Relaxed crystal structures

Rb2HfI6 (P4/mnc), relaxed in r2SCAN+rVV10:
{"group": "P4/mnc", "cell": {"a": 7.918, "c": 11.949}, "sites": [["Rb", "4d", 0, 0.5, 0.25], ["Hf", "2a", 0, 0, 0], ["I", "4e", 0, 0, 0.2396], ["I", "8h", 0.2963, 0.2012, 0]]}

Rb2HfI6 (P21/c), relaxed in r2SCAN+rVV10:
{"group": "P2_1/n", "cell": {"a": 7.98, "b": 8.133, "c": 11.596, "beta": 90.47}, "sites": [["Rb", "4e", 0.5197, 0.0527, 0.2492], ["Hf", "2a", 0, 0, 0], ["I", "4e", 0.0542, 0.0025, 0.2431], ["I", "4e", 0.2873, 0.2035, -0.0281], ["I", "4e", -0.203, 0.2861, 0.022]]}

Li2HfBr6 (C2/m), relaxed in r2SCAN+rVV10:
{"group": "C2/m", "cell": {"a": 6.767, "b": 11.493, "c": 6.591, "beta": 110.53}, "sites": [["Li", "4h", 0, 0.1572, 0.5], ["Hf", "2a", 0, 0, 0], ["Br", "4i", 0.2437, 0, -0.232], ["Br", "8j", 0.2327, 0.1605, 0.2517]]}
